Relaxed structures from a DFT study of interstitial H in amorphous InGaZnO4 (cooled at 3 K/ps)

They can include metastable forms and reference structures, such as a clean host or a free molecule. Learned potentials proposed many of the starting structures, and made any amorphous part.

A periodic cell (Ga24HIn24O96Zn24, charge -1), relaxed in r2SCAN:
169
Lattice="12.7998 0 0 0 12.7998 0 0 0 12.7998" pbc="T T T"
In 1.544 2.411 0.108
O 7.02 11.374 0.08
O 4.102 6.44 0.279
O 6.413 8.708 0.367
O 1.631 11.842 0.365
O 9.625 10.414 0.631
In 9.824 6.456 0.808
O 11.52 12.297 0.756
O 4.555 3.511 0.883
O 1.841 4.66 0.88
Ga 3.484 8.083 0.946
O 11.338 7.742 0.965
O 1.669 8.086 1.077
O 12.528 1.988 1.177
O 9.024 4.56 1.226
O 11.77 4.877 1.168
O 4.577 10.807 1.236
In 3.314 12.537 1.311
Ga 3.643 5.02 1.363
O 5.242 0.582 1.492
O 12.605 9.814 1.511
Ga 0.243 11.566 1.526
Zn 9.568 12.315 1.668
O 2.422 1.568 1.839
O 6.479 6.187 1.778
Ga 6.268 11.773 1.769
In 10.74 3.175 1.867
O 9.717 1.407 2.002
Ga 5.22 2.307 2.111
Ga 0.506 5.082 2.187
Ga 7.523 4.785 2.272
Zn 6.779 8.337 2.349
In 10.545 9.241 2.296
O 6.936 3.012 2.429
O 8.832 7.901 2.401
O 4.338 8.19 2.582
O 7.691 12.668 2.605
Ga 0.763 8.595 2.673
In 0.772 1.461 3.144
O 0.505 6.665 3.106
O 6.445 10.354 3.053
O 3.472 5.188 3.167
O 10.067 11.114 3.223
O 0.383 12.098 3.284
O 0.616 3.707 3.444
In 4.263 10.095 3.449
O 3.288 11.959 3.515
In 8.433 1.766 3.605
O 4.553 2.577 3.796
O 2.016 9.447 3.827
O 11.983 8.806 3.852
O 10.068 3.316 3.979
O 7.807 5.099 4.062
In 4.642 6.644 4.095
In 8.101 11.293 4.122
Zn 2.638 3.607 4.159
Zn 8.444 7.082 4.229
O 6.456 7.713 4.339
Zn 3.919 0.788 4.43
Zn 6.147 3.779 4.403
O 10.356 6.344 4.398
Ga 11.986 7.054 4.425
O 12 1.345 4.513
In 11.164 12.27 4.612
O 2.173 1.696 4.78
Zn 11.917 3.166 4.866
O 9.075 0.238 5.009
In 1.596 11.324 5.014
O 7.217 2.43 5.206
In 9.474 4.729 5.43
O 8.247 9.701 5.368
O 5.338 5.151 5.468
Zn 1.842 8.301 5.462
O 5.494 0.033 5.569
O 4.735 10.064 5.562
O 3.408 7.252 5.731
O 0.378 7.04 5.846
H 10.238 11.091 6.014
O 2.171 4.188 6.053
In 6.433 8.938 6.059
O 12.523 11.605 6.058
O 11.963 4.497 6.197
Ga 5.981 1.644 6.345
O 8.454 6.478 6.341
Ga 0.817 5.354 6.423
O 2.842 12.385 6.454
Zn 4.057 4.287 6.624
O 1.519 9.802 6.612
Ga 4.51 11.607 6.578
Zn 6.65 5.868 6.704
O 4.359 2.403 6.808
Zn 8.672 0.531 6.852
In 2.31 1.683 6.89
Ga 9.198 10.16 6.946
Zn 12.313 9.77 7.027
O 9.507 4.034 7.477
Ga 3.866 7.281 7.488
O 5.697 7.519 7.47
O 10.525 8.998 7.494
Zn 9.676 7.272 7.629
O 7.197 1.483 7.69
Zn 12.101 12.675 7.668
O 8.491 11.639 7.838
O 0.51 1.291 7.868
O 7.585 9.296 7.87
O 10.184 0.967 8.119
Zn 11.536 4.77 8.119
O 3.837 5.515 8.136
O 6.426 4.819 8.338
O 0.717 5.586 8.302
O 5.007 11.115 8.298
Zn 1.942 9.874 8.549
Ga 9.917 2.657 8.685
Zn 8.246 4.853 8.793
O 3.139 8.29 8.825
O 10.966 6.419 8.881
O 0.158 9.061 8.869
Zn 6.896 10.972 8.925
O 11.41 11.384 8.894
O 2.341 2.821 8.974
Zn 2.222 4.779 9.074
O 8.47 6.754 9.329
In 6.783 7.993 9.298
O 4.604 0.845 9.37
O 11.454 3.32 9.438
Zn 12.787 7.181 9.355
In 6.653 1.84 9.598
Ga 5.066 5.124 9.575
In 9.561 12.239 9.594
In 0.395 2.234 9.725
Ga 4.067 11.911 9.72
Ga 11.497 9.761 9.839
O 2.318 11.366 9.789
O 8.504 3.082 9.864
Ga 3.62 2.175 10.145
O 7.428 12.565 10.085
O 5.092 3.351 10.188
O 5.484 6.775 10.47
Ga 9.93 6.867 10.531
O 3.216 5.334 10.648
O 6.624 9.639 10.621
In 3.326 7.463 10.734
O 9.715 10.313 10.683
O 11.298 8.104 10.83
O 1.158 7.17 11.154
Zn 1.112 11.873 11.254
O 0.226 0.923 11.35
O 0.673 3.735 11.363
O 4.885 11.709 11.383
O 10.248 0.068 11.471
O 12.413 10.446 11.477
O 10.178 5.352 11.59
Ga 6.504 12.675 11.692
O 3.066 1.671 11.763
O 6.68 1.703 11.774
Zn 1.629 5.39 11.847
In 8.744 3.701 11.914
Zn 11.725 4.258 11.909
O 6.939 4.684 11.942
O 8.602 7.417 12.032
Zn 5.591 3.284 12.129
O 3.786 8.959 12.103
In 8.215 9.517 12.111
Ga 10.765 11.177 12.139
Ga 5.294 10.071 12.307
O 10.527 2.73 12.397
Ga 11.494 1.106 12.492
In 6.381 6.635 12.516
In 0 8.475 12.462

A periodic cell (Ga24HIn24O96Zn24, charge -1), relaxed in HSE06:
169
Lattice="12.7998 0 0 0 12.7998 0 0 0 12.7998" pbc="T T T"
In 1.534 2.404 0.112
O 7.006 11.372 0.079
O 4.11 6.43 0.299
O 6.417 8.709 0.353
O 1.633 11.85 0.384
O 9.619 10.412 0.625
In 9.788 6.494 0.807
O 11.513 12.305 0.757
O 4.578 3.512 0.889
O 1.853 4.655 0.889
O 11.327 7.742 0.955
Ga 3.478 8.066 0.955
O 1.665 8.1 1.08
O 12.52 1.991 1.171
O 9.041 4.586 1.225
O 11.781 4.853 1.191
O 4.57 10.814 1.238
Ga 3.652 5.007 1.371
In 3.299 12.527 1.36
O 5.222 0.575 1.533
O 12.599 9.815 1.507
Ga 0.234 11.567 1.526
Zn 9.573 12.332 1.673
O 2.398 1.557 1.84
O 6.529 6.205 1.751
Ga 6.266 11.779 1.767
In 10.725 3.175 1.869
O 9.697 1.428 2.014
Ga 5.222 2.307 2.119
Ga 0.518 5.069 2.192
Ga 7.535 4.786 2.264
Zn 6.785 8.331 2.343
In 10.549 9.25 2.285
O 6.933 3.022 2.442
O 8.846 7.912 2.405
O 4.324 8.195 2.593
O 7.694 12.666 2.601
Ga 0.757 8.596 2.671
O 6.442 10.362 3.045
In 0.766 1.457 3.148
O 0.496 6.659 3.091
O 3.493 5.197 3.168
O 10.075 11.121 3.22
O 0.392 12.101 3.279
O 0.627 3.697 3.444
In 4.274 10.095 3.45
O 3.289 11.942 3.524
In 8.427 1.768 3.619
O 4.539 2.576 3.793
O 11.972 8.792 3.828
O 2 9.448 3.83
O 10.06 3.323 3.985
O 7.81 5.095 4.053
In 4.624 6.656 4.116
In 8.11 11.296 4.103
Zn 2.636 3.604 4.164
Zn 8.445 7.069 4.226
O 6.447 7.707 4.344
Zn 3.905 0.787 4.437
Zn 6.143 3.781 4.397
O 10.358 6.34 4.424
Ga 11.984 7.049 4.41
O 11.98 1.345 4.482
In 11.152 12.278 4.613
O 2.155 1.688 4.795
Zn 11.915 3.168 4.853
O 9.058 0.238 5.007
In 1.579 11.313 5.011
O 7.197 2.42 5.203
In 9.468 4.728 5.429
O 8.221 9.729 5.359
O 5.33 5.151 5.462
Zn 1.831 8.304 5.467
O 5.474 0.04 5.575
O 4.749 10.067 5.551
O 3.414 7.279 5.744
O 0.38 7.028 5.821
O 2.179 4.213 6.041
H 10.223 11.119 6.004
O 12.513 11.621 6.045
In 6.43 8.938 6.051
O 11.978 4.481 6.204
O 8.451 6.453 6.346
Ga 5.969 1.642 6.35
Ga 0.815 5.354 6.42
O 2.834 12.365 6.44
Zn 4.054 4.282 6.626
O 1.494 9.807 6.611
Ga 4.506 11.601 6.568
Zn 6.635 5.876 6.698
O 4.341 2.392 6.808
Zn 8.661 0.514 6.864
In 2.311 1.65 6.893
Ga 9.184 10.155 6.931
Zn 12.291 9.781 7.028
O 10.513 8.985 7.415
O 9.513 4.02 7.466
Ga 3.874 7.283 7.496
O 5.698 7.531 7.471
Zn 9.683 7.267 7.621
O 7.179 1.482 7.696
Zn 12.1 12.677 7.67
O 7.581 9.283 7.848
O 8.498 11.621 7.849
O 0.545 1.26 7.905
O 10.171 0.96 8.127
Zn 11.549 4.766 8.121
O 3.849 5.519 8.136
O 6.432 4.84 8.342
O 0.726 5.598 8.294
O 5.007 11.13 8.287
Zn 1.932 9.869 8.548
Ga 9.92 2.652 8.683
Zn 8.254 4.851 8.771
O 3.139 8.287 8.829
O 10.969 6.415 8.881
O 0.147 9.065 8.871
Zn 6.899 10.956 8.923
O 11.406 11.368 8.886
O 2.341 2.83 8.984
Zn 2.233 4.785 9.061
O 8.482 6.755 9.332
In 6.801 7.984 9.289
O 4.601 0.846 9.394
O 11.471 3.296 9.407
Zn 12.787 7.184 9.358
In 6.658 1.83 9.605
Ga 5.073 5.133 9.574
In 9.57 12.225 9.593
In 0.409 2.241 9.737
Ga 4.067 11.908 9.712
O 2.322 11.363 9.792
O 8.511 3.085 9.865
Ga 11.52 9.774 9.869
Ga 3.626 2.19 10.147
O 7.442 12.558 10.08
O 5.098 3.362 10.185
O 5.495 6.78 10.469
Ga 9.943 6.87 10.526
O 3.221 5.361 10.637
O 6.663 9.622 10.598
In 3.324 7.473 10.73
O 9.73 10.316 10.693
O 11.306 8.106 10.829
O 1.165 7.175 11.171
O 0.224 0.929 11.348
Zn 1.127 11.878 11.269
O 0.669 3.74 11.376
O 4.899 11.67 11.358
O 10.262 0.064 11.461
O 12.417 10.445 11.497
O 10.196 5.37 11.597
Ga 6.498 12.649 11.668
O 3.048 1.706 11.757
O 6.642 1.67 11.754
Zn 1.653 5.384 11.849
In 8.775 3.748 11.892
Zn 11.737 4.266 11.982
O 6.959 4.684 11.959
O 8.604 7.428 12.027
Zn 5.611 3.281 12.127
O 3.796 8.937 12.114
In 8.215 9.521 12.1
Ga 10.764 11.181 12.146
Ga 5.285 10.068 12.333
O 10.515 2.733 12.4
Ga 11.494 1.112 12.484
In 6.38 6.638 12.506
In 12.797 8.464 12.469

A periodic cell (Ga24HIn24O96Zn24, charge -1), relaxed in r2SCAN:
169
Lattice="12.7998 0 0 0 12.7998 0 0 0 12.7998" pbc="T T T"
In 1.537 2.41 0.067
O 7.091 11.41 0.095
O 4.119 6.405 0.273
O 1.641 11.862 0.336
O 6.399 8.678 0.365
O 9.621 10.401 0.658
O 11.521 12.281 0.756
O 4.623 3.518 0.888
O 1.859 4.662 0.874
In 9.853 6.445 0.861
Ga 3.443 8.022 0.913
O 11.355 7.749 1.003
O 1.629 8.076 1.064
O 4.579 10.858 1.147
O 12.54 1.983 1.181
O 11.77 4.854 1.168
In 3.351 12.611 1.197
O 9.041 4.551 1.252
Ga 3.664 4.992 1.37
O 5.293 0.608 1.485
O 12.596 9.838 1.532
Ga 0.265 11.579 1.497
Zn 9.449 12.194 1.727
O 2.469 1.625 1.785
O 6.507 6.151 1.774
Ga 6.272 11.794 1.755
In 10.729 3.128 1.87
Ga 5.322 2.331 2.112
O 9.854 1.247 2.182
Ga 0.514 5.096 2.163
Ga 7.564 4.773 2.335
Zn 6.829 8.141 2.324
In 10.533 9.253 2.341
O 7.067 2.952 2.356
O 8.86 7.876 2.434
O 4.205 8.158 2.581
Ga 0.716 8.577 2.662
O 7.665 12.522 2.768
O 6.227 10.162 2.869
In 0.869 1.547 3.12
O 0.517 6.659 3.119
O 3.493 5.201 3.169
In 4.017 10.087 3.35
O 10.05 11.096 3.337
O 0.373 12.173 3.251
O 0.653 3.754 3.437
O 3.23 12.015 3.397
In 8.43 1.729 3.627
O 4.651 2.617 3.784
O 1.917 9.492 3.836
H 6.566 10.301 3.777
O 11.968 8.781 3.861
O 10.101 3.3 3.977
O 7.762 5.042 4.129
In 4.626 6.68 4.121
Zn 2.686 3.681 4.176
Zn 3.936 0.806 4.321
O 6.462 7.742 4.346
O 10.366 6.331 4.404
Ga 11.999 7.035 4.44
Zn 8.624 7.379 4.445
In 11.239 12.497 4.354
Zn 6.175 3.787 4.487
O 12.243 1.436 4.642
In 8.222 11.362 4.551
O 2.278 1.78 4.736
Zn 11.963 3.26 4.833
In 1.442 11.354 5.025
O 9.313 0.339 5.096
O 7.213 2.356 5.223
In 9.456 4.719 5.413
O 8.645 9.256 5.428
O 5.355 0.056 5.543
O 5.318 5.186 5.492
Zn 1.81 8.355 5.497
O 4.593 10.069 5.462
O 3.346 7.261 5.731
O 0.371 7.07 5.873
In 6.433 9.11 5.963
O 12.208 11.551 5.981
O 2.177 4.199 6.083
O 11.981 4.547 6.207
Ga 5.936 1.604 6.348
Ga 0.84 5.39 6.444
O 8.514 6.438 6.4
O 2.707 12.388 6.422
Ga 4.387 11.598 6.509
O 1.421 9.87 6.621
Zn 4.07 4.303 6.658
Zn 6.658 5.947 6.666
In 2.292 1.72 6.844
Zn 8.731 0.602 6.891
O 4.359 2.425 6.861
Zn 12.276 9.813 7.107
Ga 9.087 9.895 7.127
O 5.718 7.605 7.386
O 9.523 4.012 7.482
Ga 3.896 7.315 7.459
Zn 12.043 12.711 7.583
O 7.161 1.378 7.685
Zn 9.765 7.176 7.666
O 10.545 8.985 7.703
O 8.736 11.592 7.693
O 0.493 1.295 7.831
O 7.442 9.414 7.914
Zn 11.569 4.737 8.124
O 3.846 5.56 8.144
O 10.21 0.989 8.185
O 4.952 11.139 8.23
O 6.436 4.885 8.322
O 0.731 5.582 8.321
Zn 1.927 9.881 8.562
Ga 9.927 2.679 8.736
Zn 8.257 4.882 8.76
O 3.166 8.327 8.799
O 10.983 6.36 8.943
O 0.185 9.024 8.907
Zn 6.836 11.038 8.898
O 11.507 11.372 8.888
O 2.333 2.806 8.979
Zn 2.24 4.764 9.07
O 8.476 6.803 9.335
In 6.745 7.992 9.286
O 4.621 0.838 9.367
Zn 12.795 7.15 9.393
O 11.463 3.329 9.491
In 6.658 1.849 9.578
Ga 5.075 5.127 9.569
In 9.624 12.193 9.57
In 0.391 2.206 9.705
Ga 4.057 11.912 9.693
Ga 11.497 9.728 9.839
O 2.309 11.378 9.785
O 8.489 3.102 9.868
O 7.473 12.52 10.016
Ga 3.627 2.162 10.131
O 5.097 3.347 10.16
O 5.47 6.78 10.46
O 3.224 5.322 10.645
Ga 9.914 6.861 10.578
O 6.605 9.621 10.641
In 3.307 7.456 10.69
O 9.723 10.294 10.688
O 11.296 8.084 10.854
O 1.162 7.154 11.156
Zn 1.085 11.859 11.234
O 4.928 11.68 11.33
O 0.229 0.927 11.355
O 0.672 3.728 11.358
O 10.257 0.048 11.458
O 12.406 10.431 11.485
O 10.173 5.332 11.612
Ga 6.548 12.632 11.641
O 6.688 1.663 11.727
O 3.101 1.66 11.766
Zn 1.639 5.379 11.844
In 8.735 3.716 11.928
Zn 11.715 4.225 11.912
O 6.924 4.674 11.907
Zn 5.595 3.248 12.104
O 8.618 7.403 12.068
O 3.756 8.929 12.089
In 8.203 9.5 12.126
Ga 10.762 11.165 12.158
Ga 5.27 10.031 12.279
Ga 11.491 1.077 12.503
O 10.49 2.693 12.451
In 6.373 6.61 12.504
In 12.787 8.469 12.463

A periodic cell (Ga24HIn24O96Zn24, charge -1), relaxed in HSE06:
169
Lattice="12.7998 0 0 0 12.7998 0 0 0 12.7998" pbc="T T T"
In 1.521 2.395 0.067
O 7.076 11.408 0.087
O 4.122 6.404 0.288
O 6.408 8.677 0.353
O 1.628 11.873 0.359
O 9.61 10.402 0.656
O 11.506 12.291 0.763
O 4.632 3.518 0.886
O 1.869 4.662 0.88
In 9.828 6.476 0.857
Ga 3.437 8.02 0.914
O 11.344 7.754 0.991
O 1.627 8.114 1.061
O 4.569 10.864 1.129
O 12.523 1.987 1.176
O 9.05 4.576 1.248
O 11.774 4.833 1.188
In 3.331 12.588 1.249
Ga 3.67 4.987 1.375
O 5.266 0.604 1.51
O 12.579 9.843 1.539
Ga 0.244 11.583 1.507
O 6.54 6.163 1.748
Ga 6.26 11.796 1.746
Zn 9.431 12.201 1.747
O 2.435 1.604 1.782
In 10.706 3.128 1.864
O 9.786 1.284 2.139
Ga 5.308 2.33 2.114
Ga 0.521 5.082 2.163
Ga 7.574 4.781 2.33
Zn 6.842 8.136 2.327
In 10.531 9.265 2.337
O 7.04 2.973 2.386
O 8.879 7.878 2.435
O 4.172 8.163 2.591
Ga 0.71 8.586 2.66
O 6.198 10.164 2.85
O 7.649 12.519 2.764
In 0.852 1.541 3.12
O 0.51 6.658 3.091
O 3.514 5.207 3.167
O 10.038 11.098 3.348
O 0.37 12.163 3.265
O 0.665 3.747 3.436
In 4.017 10.075 3.373
O 3.237 11.994 3.4
In 8.417 1.725 3.626
H 6.563 10.308 3.74
O 4.618 2.611 3.777
O 11.957 8.765 3.844
O 1.903 9.496 3.849
O 10.089 3.305 3.968
O 7.766 5.043 4.123
In 4.61 6.693 4.135
Zn 2.684 3.674 4.175
Zn 3.913 0.801 4.333
O 6.443 7.741 4.34
O 10.381 6.31 4.43
Ga 12.005 7.024 4.419
In 11.225 12.475 4.374
Zn 6.167 3.783 4.465
Zn 8.658 7.373 4.458
O 12.191 1.434 4.58
In 8.176 11.379 4.577
O 2.244 1.765 4.748
Zn 11.955 3.261 4.816
In 1.423 11.34 5.036
O 9.303 0.346 5.088
O 7.19 2.345 5.209
In 9.446 4.705 5.406
O 5.314 5.183 5.475
Zn 1.797 8.355 5.51
O 8.676 9.165 5.463
O 4.611 10.065 5.463
O 5.333 0.067 5.553
O 3.355 7.286 5.742
O 0.38 7.045 5.842
In 6.473 9.133 5.931
O 12.212 11.575 5.992
O 2.195 4.214 6.073
O 12.008 4.518 6.214
Ga 5.93 1.602 6.352
Ga 0.846 5.38 6.439
O 8.528 6.38 6.428
O 2.706 12.371 6.399
Ga 4.388 11.59 6.501
Zn 6.648 5.962 6.644
O 1.401 9.872 6.631
Zn 4.078 4.304 6.658
In 2.3 1.701 6.844
Zn 8.73 0.586 6.899
O 4.348 2.418 6.855
Ga 9.083 9.884 7.124
Zn 12.264 9.845 7.151
O 5.739 7.625 7.372
O 9.54 3.98 7.466
Ga 3.923 7.329 7.46
Zn 12.042 12.731 7.606
O 7.157 1.391 7.686
Zn 9.779 7.181 7.663
O 10.54 8.992 7.728
O 8.775 11.581 7.695
O 0.534 1.279 7.861
O 7.435 9.428 7.911
Zn 11.585 4.73 8.122
O 3.869 5.574 8.139
O 10.207 0.98 8.197
O 4.94 11.161 8.227
O 6.446 4.906 8.313
O 0.744 5.596 8.31
Zn 1.93 9.874 8.574
Ga 9.935 2.672 8.74
Zn 8.274 4.886 8.704
O 3.184 8.328 8.803
O 10.987 6.348 8.944
O 0.189 9.026 8.929
Zn 6.82 11.02 8.917
O 11.52 11.362 8.893
O 2.337 2.825 8.984
Zn 2.259 4.781 9.05
O 8.488 6.806 9.335
In 6.764 7.987 9.272
O 4.619 0.851 9.385
Zn 12.796 7.149 9.401
O 11.486 3.306 9.462
In 6.666 1.845 9.579
Ga 5.094 5.141 9.56
In 9.634 12.175 9.569
In 0.413 2.217 9.719
Ga 4.049 11.926 9.689
O 2.31 11.383 9.793
O 8.497 3.106 9.865
Ga 11.502 9.727 9.858
O 7.486 12.512 10.005
Ga 3.636 2.19 10.129
O 5.112 3.363 10.154
O 5.489 6.785 10.455
O 3.234 5.349 10.632
Ga 9.923 6.862 10.571
O 6.633 9.602 10.631
In 3.311 7.463 10.685
O 9.733 10.294 10.698
O 11.302 8.079 10.852
O 1.172 7.157 11.172
O 4.946 11.65 11.297
Zn 1.084 11.86 11.251
O 10.269 0.04 11.447
O 0.221 0.936 11.355
O 0.67 3.732 11.373
O 12.401 10.424 11.507
O 10.191 5.347 11.618
Ga 6.546 12.614 11.618
O 6.661 1.639 11.704
O 3.076 1.699 11.748
Zn 1.666 5.37 11.842
In 8.762 3.759 11.902
O 6.943 4.678 11.925
Zn 11.727 4.232 11.975
Zn 5.616 3.25 12.103
O 8.624 7.41 12.064
O 3.774 8.909 12.088
In 8.205 9.498 12.12
Ga 10.758 11.167 12.167
Ga 5.272 10.029 12.286
O 10.479 2.699 12.442
Ga 11.48 1.082 12.498
In 6.371 6.615 12.497
In 12.783 8.462 12.467

A periodic cell (Ga24HIn24O96Zn24, charge -1), relaxed in r2SCAN:
169
Lattice="12.7998 0 0 0 12.7998 0 0 0 12.7998" pbc="T T T"
In 1.565 2.362 0.036
O 1.675 11.931 0.331
O 4.137 6.349 0.36
O 6.407 8.64 0.404
O 9.598 10.435 0.582
O 11.515 12.294 0.704
O 1.881 4.618 0.88
O 4.759 3.476 0.961
In 9.814 6.49 0.956
O 11.389 7.73 1.009
Ga 3.495 7.996 0.973
O 1.674 8.01 1.077
O 12.57 1.994 1.165
O 11.784 4.882 1.231
O 4.594 10.795 1.218
O 5.326 0.547 1.418
O 9.027 4.612 1.373
Ga 3.691 4.878 1.404
In 3.365 12.55 1.355
O 12.673 9.847 1.472
Ga 0.27 11.612 1.451
Ga 6.335 11.746 1.722
Zn 9.592 12.304 1.669
O 2.485 1.602 1.796
In 10.777 3.162 1.936
O 6.462 6.095 2.013
Ga 5.471 2.241 2.123
Ga 0.559 5.086 2.177
In 10.592 9.294 2.228
O 10.017 1.283 2.294
O 7.231 2.813 2.342
O 8.861 7.991 2.43
Zn 6.834 8.351 2.394
Ga 7.531 4.678 2.478
O 4.351 8.168 2.602
Ga 0.77 8.581 2.628
O 7.779 12.609 2.556
O 6.474 10.339 3.051
In 0.911 1.538 3.168
O 3.502 5.133 3.196
O 0.568 6.642 3.16
O 10.153 11.093 3.218
O 0.403 12.173 3.211
O 0.616 3.727 3.444
In 4.254 10.105 3.401
O 3.326 12.01 3.511
In 8.527 1.757 3.716
O 4.887 2.446 3.829
O 12.009 8.82 3.785
O 2.02 9.461 3.753
In 4.829 6.558 4.016
O 10.169 3.309 4.066
In 8.203 11.22 4.123
Zn 2.556 3.759 4.251
O 7.747 4.653 4.297
O 10.325 6.392 4.253
Ga 11.969 7.076 4.349
Zn 3.957 0.859 4.446
O 6.54 7.78 4.422
In 11.269 12.458 4.406
Zn 8.677 7.567 4.46
O 12.31 1.387 4.721
O 2.309 1.862 4.839
Zn 6.234 3.467 4.832
O 9.308 0.212 4.931
Zn 12.004 3.209 4.926
In 1.451 11.218 4.927
Zn 1.972 8.256 5.345
O 8.579 9.44 5.295
In 9.538 4.818 5.429
O 5.389 5.108 5.493
O 4.549 10.076 5.535
O 3.492 7.208 5.65
O 7.25 1.959 5.693
H 6.274 12.121 5.732
O 0.257 7.256 5.867
O 12.284 11.331 5.884
O 7.063 11.525 5.892
O 5.053 0.177 5.979
O 2.086 4.481 6.014
In 6.442 9.259 5.978
O 11.889 4.655 6.165
O 8.549 6.57 6.327
Ga 0.723 5.558 6.442
O 2.482 12.24 6.466
Zn 8.453 0.384 6.644
Zn 3.945 4.446 6.582
Zn 6.692 6.036 6.582
O 1.509 9.692 6.555
Ga 4.155 11.501 6.662
Zn 12.386 9.27 6.828
O 4.233 2.593 6.898
In 2.364 1.54 7.013
Ga 5.795 1.601 6.964
Ga 9.157 9.947 7.015
Ga 3.927 7.358 7.413
O 5.738 7.724 7.361
O 10.57 8.884 7.41
O 9.471 4.161 7.494
O 9.381 11.65 7.468
Zn 12.449 12.246 7.57
Zn 9.763 7.163 7.718
O 0.498 1.098 7.89
O 7.538 9.512 7.918
Zn 11.555 4.739 8.145
O 3.841 5.625 8.136
O 6.469 5.178 8.343
O 0.65 5.676 8.307
O 4.759 11.005 8.342
O 9.044 1.199 8.378
Zn 1.864 9.764 8.515
Ga 9.765 2.786 8.711
O 3.147 8.289 8.785
O 0.087 8.982 8.825
O 2.161 2.963 8.919
Zn 8.25 5.027 8.855
O 3.732 0.733 8.976
Zn 2.2 4.892 9.02
O 10.94 6.316 9.027
Zn 6.609 10.859 9.024
O 11.631 11.54 9.125
In 6.898 1.856 9.344
O 11.423 3.167 9.293
In 6.719 7.948 9.251
O 8.519 6.937 9.378
Zn 12.732 7.148 9.487
In 9.598 12.222 9.485
Ga 5.059 5.154 9.557
In 0.356 2.156 9.687
Ga 3.792 11.864 9.714
Ga 11.54 9.793 9.844
Ga 3.549 2.264 9.947
O 2.136 11.136 9.867
O 7.396 12.376 9.897
O 5.078 3.343 9.995
O 8.45 3.356 9.951
O 5.461 6.781 10.514
O 3.199 5.348 10.63
O 6.532 9.556 10.643
O 9.709 10.31 10.612
Ga 9.92 6.891 10.661
In 3.322 7.471 10.698
O 11.312 8.116 10.863
O 1.164 7.15 11.174
Zn 0.988 11.835 11.243
O 4.808 11.704 11.27
O 10.242 0.104 11.413
O 0.271 0.945 11.392
O 0.59 3.725 11.361
O 6.613 1.614 11.488
O 12.381 10.415 11.526
Ga 6.462 12.605 11.513
O 3.274 2.042 11.719
O 10.169 5.36 11.701
Zn 1.646 5.329 11.832
Zn 5.393 3.104 11.987
In 8.68 3.798 12.035
Zn 11.708 4.266 12.046
O 6.805 4.619 12.043
O 8.641 7.413 12.122
O 3.779 8.9 12.14
In 8.184 9.48 12.091
Ga 10.718 11.205 12.08
Ga 5.269 10.037 12.293
Ga 11.48 1.13 12.501
O 10.444 2.728 12.511
In 0.018 8.461 12.466
In 6.301 6.546 12.656
O 6.951 11.322 12.763
